Relaxed structures: PtS2 on GeH

In the stack, the two sheets are strained by up to about 3% to share a cell.

The stack (Ge6H6Pt4S8), relaxed in r2SCAN+rVV10:
24
Lattice="6.9899 0 0 -3.4949 6.0534 0 0 0 22.9821" pbc="T T F"
H 6.989 0 7.002
H 3.494 2.018 7.002
H 0 4.036 7.001
Ge -0.001 0 8.542
Ge 3.495 2.018 8.542
Ge -0.001 4.035 8.54
Ge -1.165 2.02 9.273
Ge 2.328 4.035 9.275
Ge -1.165 6.052 9.275
H -1.165 2.021 10.811
H 2.328 4.035 10.815
H -1.165 6.051 10.813
S 2.057 1.184 13.474
S 5.551 1.175 13.477
S 0.31 4.205 13.469
S 3.808 4.205 13.472
Pt 0.311 0.17 14.736
Pt 3.805 0.17 14.736
Pt -1.437 3.197 14.736
Pt 2.058 3.198 14.736
S 0.311 2.188 15.999
S 3.805 2.188 15.999
S -1.437 5.214 15.999
S 2.058 5.216 15.999
